Relaxed surfaces of MnCu3Ta2Cs6Se4S8 (Fddd)

Miller indices refer to the conventional cell with roughly a = 17.1 Å, b = 14.2 Å, c = 25.1 Å. A slab's termination, or an adsorbate's site, needn't be the most stable one. Unless it was free, the lattice is the bulk crystal's, which may come from another functional.

A (001) slab (12 Cs, 6 Cu, 2 Mn, 16 S, 8 Se and 4 Ta atoms), relaxed in r2SCAN:
48
Lattice="11.1196 0 0 -1.9569 10.9461 0 0 0 26.3273" pbc="T T F"
Cs 1.692 0.961 8.33
Cs 8.449 4.512 8.33
Cs 4.092 8.21 8.377
Se 5.28 0.881 8.733
S 9.238 0.962 8.728
S 0.903 4.511 8.728
Se 4.861 4.593 8.733
S 7.692 8.114 8.729
S 0.492 8.306 8.729
Cu 7.296 0.884 10.03
Mn 5.071 2.737 10.023
Cu 2.845 4.589 10.03
Ta 0.687 6.41 9.985
Cu -1.468 8.21 10.003
Ta 7.497 10.009 9.985
Se 3.21 2.617 11.344
Se 6.931 2.856 11.344
S 9.922 6.27 11.275
S 2.565 6.534 11.293
S 5.619 9.885 11.293
S -1.738 10.149 11.275
Cs -0.489 2.737 11.785
Cs 6.22 6.382 11.897
Cs 1.965 10.037 11.897
Cs 0.66 6.382 14.43
Cs 7.524 10.037 14.43
Cs 5.071 2.737 14.542
Se 8.77 2.617 14.983
Se 1.371 2.856 14.983
S 8.125 6.534 15.034
S 0.059 9.885 15.034
S 4.363 6.27 15.052
S 3.821 10.149 15.052
Cu 1.735 0.884 16.297
Mn -0.489 2.737 16.304
Cu 8.406 4.589 16.297
Ta 6.247 6.41 16.343
Cu 4.092 8.21 16.325
Ta 1.937 10.009 16.343
Se 10.838 0.881 17.595
S 3.677 0.962 17.599
S 6.464 4.511 17.599
Se -0.697 4.592 17.595
S 2.133 8.114 17.599
S 6.052 8.305 17.599
Cs 7.251 0.962 17.996
Cs 2.891 4.511 17.996
Cs -1.468 8.21 17.952

A (011) slab (24 Cs, 12 Cu, 4 Mn, 32 S, 16 Se and 8 Ta atoms), relaxed in r2SCAN:
96
Lattice="14.4361 0 0 0 17.0532 0 0 0 27.0599" pbc="T T F"
Cs 14.052 1.968 8.383
Cs 14.081 7.562 8.432
Cs 6.86 9.492 8.434
Cs 6.833 15.085 8.386
Cs 6.855 3.859 8.512
Cs 14.076 13.194 8.514
Se 3.02 3.588 8.624
Se 10.239 13.465 8.625
S 10.179 2.109 8.67
S 10.136 7.703 8.665
S 2.919 9.352 8.666
S 2.962 14.943 8.672
S 5.3 6.651 9.824
S 12.518 10.402 9.825
Se 5.336 0.895 9.873
S 12.521 4.827 9.865
S 5.304 12.227 9.868
Se 12.555 16.158 9.873
Cu 10.774 0.646 10.386
Mn 3.588 2.264 10.379
Ta 10.764 3.464 10.407
Cu 3.57 5.145 10.358
Cu 10.743 6.276 10.413
Ta 3.518 7.977 10.38
Ta 10.736 9.076 10.38
Cu 3.527 10.777 10.415
Cu 10.788 11.908 10.359
Ta 3.547 13.589 10.409
Mn 10.807 14.789 10.38
Cu 3.556 16.407 10.387
Se 1.845 0.921 10.991
S 1.813 6.565 10.98
S 9.032 10.488 10.981
Se 9.064 16.132 10.992
S 9.037 4.826 11.05
S 1.821 12.226 11.054
S 11.344 2.092 12.142
Se 4.191 3.625 12.11
S 11.292 7.738 12.146
S 4.076 9.314 12.147
Se 11.41 13.428 12.111
S 4.127 14.962 12.143
Cs 0.239 3.709 12.623
Cs 7.457 13.344 12.625
Cs 7.529 1.991 12.689
Cs 7.384 7.719 12.677
Cs 0.167 9.334 12.678
Cs 0.312 15.061 12.689
Cs 3.523 0.807 14.382
Cs 10.668 4.817 14.435
Cs 3.377 6.535 14.371
Cs 10.596 10.518 14.371
Cs 3.451 12.236 14.436
Cs 10.741 16.246 14.382
S 14.05 0.788 14.913
Se 6.716 4.902 14.949
S 13.998 6.435 14.916
S 6.781 10.619 14.918
S 6.833 16.264 14.914
Se 13.935 12.151 14.95
S 1.868 3.7 16.006
S 9.088 13.353 16.009
S 9.094 1.962 16.079
Se 9.061 7.606 16.068
Se 1.844 9.447 16.069
S 1.876 15.092 16.08
Cu 0.162 2.25 16.645
Cu 7.382 14.803 16.647
Ta 7.389 0.549 16.68
Cu 7.337 3.381 16.701
Ta 0.142 5.063 16.651
Mn 7.318 6.263 16.68
Cu 0.133 7.88 16.673
Cu 7.351 9.172 16.674
Mn 0.101 10.79 16.681
Ta 7.362 11.99 16.653
Cu 0.12 13.672 16.702
Ta 0.171 16.504 16.68
S 5.607 1.875 17.235
S 12.821 3.7 17.192
Se 5.571 7.631 17.187
Se 12.789 9.422 17.187
S 5.605 13.353 17.195
S 12.825 15.177 17.236
S 0.77 0.825 18.394
Se 7.886 4.939 18.435
S 0.728 6.416 18.387
S 7.946 10.636 18.389
Se 0.669 12.114 18.436
S 7.99 16.23 18.395
Cs 4.049 4.667 18.546
Cs 11.27 12.385 18.548
Cs 11.266 0.966 18.626
Cs 4.045 16.089 18.628
Cs 11.293 6.558 18.674
Cs 4.073 10.495 18.677

A (012) slab (36 Cs, 18 Cu, 6 Mn, 48 S, 24 Se and 12 Ta atoms), relaxed in r2SCAN with the first 66 atoms held:
144
Lattice="17.0532 0 0 8.5266 19.0061 0 0 0 31.821" pbc="T T F"
S 4.947 5.243 12.468
S 10.574 5.239 12.495
Se 16.272 5.24 12.507
Se 20.535 10.339 12.902
S 9.21 10.378 12.904
S 14.837 10.351 12.904
Cs 21.987 18.551 13.329
Cs 16.382 18.498 13.377
Cs 10.658 18.583 13.42
Cs 14.922 14.068 13.689
Cs 9.197 14.154 13.732
Cs 20.646 14.1 13.779
S 2.216 3.295 14.204
S 7.843 3.268 14.205
Se 13.571 3.307 14.206
S 6.479 8.406 14.614
S 12.106 8.402 14.641
Se 17.835 8.406 14.602
Cu 5.028 10.234 14.732
Ta 7.85 10.234 14.732
Cu 10.658 10.234 14.732
Ta 13.466 10.234 14.732
Cu 16.289 10.234 14.732
Mn 19.185 10.234 14.732
S 12.106 12.066 14.824
S 6.479 12.062 14.851
Se 17.835 12.062 14.863
S 7.843 17.201 15.26
Se 13.571 17.161 15.258
S 19.269 17.173 15.261
Cs 9.197 6.314 15.733
Cs 3.592 6.368 15.686
Cs 14.922 6.4 15.776
Cs 10.658 1.885 16.045
Cs 4.934 1.917 16.135
Cs 16.382 1.97 16.088
S 9.21 10.09 16.561
S 14.837 10.117 16.56
Se 20.535 10.129 16.563
S 10.574 15.229 16.97
Se 16.272 15.228 16.958
S 22 15.225 16.997
Ta 9.203 17.057 17.089
Cu 12.026 17.057 17.089
Mn 14.922 17.057 17.089
Cu 17.817 17.057 17.089
Ta 20.64 17.057 17.089
Cu 23.448 17.057 17.089
S 10.574 18.885 17.207
Se 16.272 18.885 17.219
S 22 18.889 17.18
S 6.311 4.99 17.617
Se 12.008 4.978 17.615
S 17.737 5.017 17.616
Cs 13.461 13.191 18.042
Cs 7.856 13.137 18.089
Cs 19.185 13.222 18.132
Cs 6.395 8.708 18.401
Cs 17.724 8.793 18.444
Cs 12.119 8.739 18.492
S 7.843 16.913 18.917
S 19.269 16.94 18.917
Se 13.571 16.952 18.919
Se 9.308 3.045 19.314
S 15.006 3.045 19.326
S 3.58 3.041 19.353
Se 12.032 15.774 8.335
S 17.797 15.824 8.311
S 23.408 15.82 8.313
Cs 15.033 0.323 9.05
Cs 3.785 0.341 9.226
Cs 9.43 0.348 9.158
S 15.006 13.841 9.997
S 20.648 13.818 10.032
Se 9.326 13.861 10.009
Cu 7.785 15.7 10.123
Mn 10.685 15.689 10.119
Cu 13.576 15.694 10.146
Ta 16.404 15.659 10.079
Cu 19.21 15.663 10.136
Ta 22.019 15.655 10.09
S 15.068 17.513 10.245
S 20.675 17.501 10.246
Se 9.345 17.534 10.257
S 2.231 3.471 10.548
S 7.851 3.486 10.547
Se 13.582 3.501 10.529
Cs 12.177 12.084 11.046
Cs 17.804 12.018 11.091
Cs 6.437 12.062 11.134
Cs 19.14 7.036 11.475
Cs 13.347 7.042 11.636
Cs 7.713 7.067 11.584
S 17.735 15.493 11.95
S 23.368 15.523 11.952
Se 12.036 15.586 11.992
S 4.96 1.568 12.343
S 10.593 1.575 12.303
Se 16.27 1.579 12.27
Ta 3.592 3.394 12.373
Cu 6.404 3.391 12.373
Ta 9.211 3.394 12.37
Cu 12.042 3.401 12.358
Mn 14.917 3.405 12.36
Cu 17.824 3.396 12.361
Ta 4.935 4.89 19.448
Cu 19.175 4.894 19.448
Cu 7.756 4.888 19.46
Mn 10.662 4.88 19.461
Cu 13.538 4.884 19.463
Ta 16.369 4.89 19.451
S 3.567 6.717 19.478
S 14.987 6.71 19.518
Se 9.31 6.706 19.551
Se 22.07 11.704 19.829
S 10.738 11.767 19.869
S 16.371 11.797 19.871
Cs 0.813 1.218 20.237
Cs 12.233 1.243 20.185
Cs 6.44 1.249 20.346
Cs 10.616 15.228 20.687
Cs 16.302 15.273 20.73
Cs 21.93 15.207 20.775
S 6.296 4.814 21.273
Se 11.998 4.784 21.292
S 17.729 4.799 21.274
Se 7.708 9.756 21.564
S 13.431 9.789 21.575
S 19.038 9.777 21.576
Mn 6.368 11.601 21.702
Cu 9.268 11.59 21.698
Ta 12.087 11.635 21.731
Cu 14.896 11.627 21.685
Ta 17.702 11.631 21.742
Cu 20.53 11.596 21.674
Se 7.726 13.429 21.812
S 19.1 13.449 21.824
S 13.458 13.473 21.789
Cs 4.742 7.943 22.595
Cs 16.149 7.937 22.664
Cs 10.546 7.962 22.773
S 10.699 11.47 23.508
S 16.309 11.466 23.51
Se 22.074 11.516 23.486

A (013) slab (36 Cs, 18 Cu, 6 Mn, 48 S, 24 Se and 12 Ta atoms), relaxed in r2SCAN:
144
Lattice="17.0532 0 0 0 24.8182 0 0 0 27.1514" pbc="T T F"
Se 5.054 9.754 8.281
S 10.714 9.778 8.292
S 16.309 9.793 8.274
Se 3.472 22.163 8.281
S 9.27 22.203 8.274
S 14.866 22.187 8.291
S 2.06 7.519 9.523
S 6.466 19.929 9.523
Se 7.727 7.538 9.585
S 13.47 7.481 9.583
Se 0.799 19.947 9.585
S 12.11 19.891 9.581
Cs 15.001 0.579 9.722
Cs 10.579 12.987 9.722
Cs 9.419 0.581 9.877
Cs 16.16 12.99 9.877
Cs 3.761 0.557 9.961
Ta 0.659 9.279 9.967
Cu 3.487 9.308 10.019
Mn 6.382 9.319 10.031
Cu 9.28 9.309 10.041
Ta 12.098 9.265 10.005
Cu 14.905 9.27 10.037
Cs 4.765 12.966 9.961
Mn 2.144 21.728 10.031
Cu 5.039 21.718 10.019
Ta 7.867 21.689 9.967
Cu 10.675 21.68 10.036
Ta 13.482 21.675 10.004
Cu 16.3 21.718 10.04
Cs 10.611 5.541 10.321
Cs 16.314 5.5 10.282
Cs 4.879 5.594 10.252
Cs 9.267 17.911 10.281
Cs 3.648 18.004 10.25
Cs 14.969 17.951 10.321
S 13.437 11.044 10.549
S 1.989 11.066 10.505
S 6.538 23.476 10.505
S 12.143 23.453 10.548
Se 7.734 11.085 10.573
Se 0.792 23.495 10.572
S 2.228 3.474 11.766
S 7.853 3.47 11.76
Se 13.568 3.511 11.762
S 10.744 8.777 11.797
S 16.387 8.756 11.771
Se 5.012 8.894 11.831
S 0.674 15.879 11.759
S 6.298 15.883 11.766
Se 12.011 15.92 11.761
S 9.193 21.166 11.771
S 14.836 21.186 11.796
Se 3.514 21.303 11.832
S 10.576 1.328 13.235
Se 16.272 1.348 13.152
Cs 2.134 7.133 13.229
S 15.003 13.738 13.235
Se 9.307 13.757 13.153
Cs 6.393 19.542 13.229
S 4.958 1.324 13.259
Cs 13.505 7.189 13.34
Cs 7.858 7.282 13.327
S 3.568 13.733 13.259
Cs 12.075 19.598 13.339
Cs 0.668 19.691 13.327
Cu 0.768 3.126 13.576
Ta 3.593 3.126 13.576
Cu 6.404 3.126 13.576
Ta 9.204 3.126 13.576
Cu 12.034 3.126 13.576
Mn 14.91 3.126 13.576
Cu 2.122 15.535 13.576
Ta 4.933 15.535 13.576
Cu 7.758 15.535 13.576
Mn 10.67 15.535 13.576
Cu 13.546 15.535 13.576
Ta 16.376 15.535 13.576
Cs 0.668 11.378 13.825
Cs 12.075 11.471 13.812
Cs 7.858 23.787 13.825
Cs 13.505 23.88 13.811
S 4.958 4.927 13.892
S 10.576 4.923 13.917
Cs 6.393 11.527 13.923
S 3.568 17.336 13.892
S 15.003 17.332 13.917
Cs 2.134 23.936 13.922
Se 16.272 4.903 13.999
Se 9.307 17.312 13.999
Se 3.514 9.767 15.32
Se 5.012 22.176 15.32
Se 13.568 2.741 15.39
S 2.228 2.778 15.385
S 7.853 2.781 15.392
S 9.193 9.903 15.381
S 14.836 9.884 15.355
Se 12.011 15.15 15.39
S 0.674 15.191 15.392
S 6.298 15.187 15.385
S 10.744 22.293 15.354
S 16.387 22.313 15.38
Se 0.792 7.575 16.579
S 6.538 7.594 16.646
S 12.143 7.616 16.603
S 1.989 20.003 16.646
Se 7.734 19.984 16.579
S 13.437 20.026 16.602
Cs 10.611 0.71 16.83
Cs 14.969 13.119 16.831
Cs 4.879 0.657 16.9
Cs 16.314 0.751 16.869
Cs 3.648 13.065 16.901
Cs 9.267 13.159 16.871
Mn 2.144 9.341 17.12
Cu 5.039 9.352 17.132
Cu 10.675 9.39 17.116
Ta 13.482 9.395 17.147
Cu 16.3 9.352 17.111
Cu 3.487 21.761 17.132
Mn 6.382 21.75 17.12
Cu 9.28 21.761 17.11
Ta 12.098 21.804 17.146
Cu 14.905 21.799 17.115
Cs 3.761 5.695 17.19
Ta 7.867 9.381 17.185
Cs 4.765 18.104 17.19
Ta 0.659 21.791 17.185
Cs 9.419 5.67 17.274
Cs 16.16 18.079 17.274
Cs 15.001 5.673 17.43
Cs 10.579 18.082 17.429
Se 0.799 11.122 17.567
S 6.466 11.141 17.629
S 12.11 11.179 17.57
Se 7.727 23.531 17.566
S 2.06 23.551 17.629
S 13.47 23.588 17.569
Se 3.472 8.907 18.87
S 9.27 8.867 18.878
S 14.866 8.882 18.861
Se 5.054 21.316 18.87
S 10.714 21.292 18.86
S 16.309 21.277 18.877
